Relaxed structures: P-3m1 La2O3(0001) on Fdd2 Au2O3(010)

6 cells of La2O3(0001) on 4 of Au2O3(010), with [11-20] along [001]; the film is strained by +3.4% and −2.0% in the plane and −0.7% along its normal. The learned potential PET-MAD placed the film on the substrate, for up to three pairs of terminations. DFT then relaxed up to 6 Å on each side of the interface, with the rest of the substrate held and the rest of the film rigid, and the same atoms of each slab alone.

The strained slab of P-3m1 La2O3(0001) alone (36 La and 54 O atoms), relaxed in r2SCAN+rVV10:
90
Lattice="3.8468 0 0 0 21.0839 0 0 0 30.24" pbc="T T F"
O 1.321 1.882 6.949
O 1.321 8.91 6.948
O 1.321 15.938 6.949
O 3.245 5.352 7.247
O 3.245 12.38 7.249
O 3.244 19.408 7.246
La 3.244 0.704 7.654
La 1.322 4.082 7.69
La 3.245 7.732 7.653
La 1.322 11.11 7.69
La 3.244 14.761 7.654
La 1.321 18.139 7.689
O 3.245 2.921 9.089
O 3.245 9.947 9.088
O 3.244 16.978 9.089
O 1.321 6.828 9.246
O 1.321 13.857 9.247
O 1.321 20.883 9.246
La 3.244 5.614 10.635
La 3.245 12.643 10.635
La 3.244 19.67 10.635
La 1.321 2 10.656
La 1.321 9.028 10.656
La 1.321 16.057 10.656
O 1.321 4.356 11.217
O 1.321 11.384 11.216
O 1.321 18.412 11.217
O 3.244 0.806 11.358
O 3.244 7.834 11.359
O 3.244 14.863 11.359
O 1.32 2.071 13.085
O 3.244 5.585 13.085
O 1.32 9.099 13.085
O 3.244 12.613 13.085
O 1.32 16.127 13.085
O 3.244 19.641 13.085
La 3.246 0.841 13.73
La 1.322 4.355 13.73
La 3.246 7.869 13.73
La 1.322 11.383 13.73
La 3.246 14.897 13.73
La 1.322 18.411 13.73
O 3.244 3.223 15.209
O 1.32 6.737 15.209
O 3.244 10.251 15.209
O 1.32 13.765 15.209
O 3.244 17.279 15.209
O 1.32 20.793 15.209
La 1.322 2.099 16.689
La 3.246 5.613 16.689
La 1.322 9.127 16.689
La 3.246 12.641 16.689
La 1.322 16.155 16.689
La 3.246 19.669 16.689
O 3.247 0.867 17.337
O 1.323 4.381 17.337
O 3.247 7.895 17.337
O 1.323 11.409 17.337
O 3.247 14.923 17.337
O 1.323 18.437 17.337
O 1.324 2.111 19.101
O 3.247 5.625 19.101
O 1.324 9.139 19.101
O 3.247 12.653 19.101
O 1.324 16.167 19.101
O 3.247 19.681 19.101
La 3.246 0.886 19.765
La 1.323 4.4 19.765
La 3.246 7.914 19.765
La 1.323 11.428 19.765
La 3.246 14.942 19.765
La 1.323 18.456 19.765
O 3.25 3.288 21.239
O 1.327 6.801 21.239
O 3.25 10.315 21.239
O 1.327 13.829 21.239
O 3.25 17.343 21.239
O 1.327 20.857 21.239
La 1.321 2.325 22.782
La 3.245 5.839 22.782
La 1.321 9.353 22.782
La 3.245 12.867 22.782
La 1.321 16.381 22.782
La 3.245 19.895 22.782
O 3.248 1.072 23.384
O 1.325 4.586 23.384
O 3.248 8.1 23.384
O 1.325 11.614 23.384
O 3.248 15.128 23.384
O 1.325 18.642 23.384
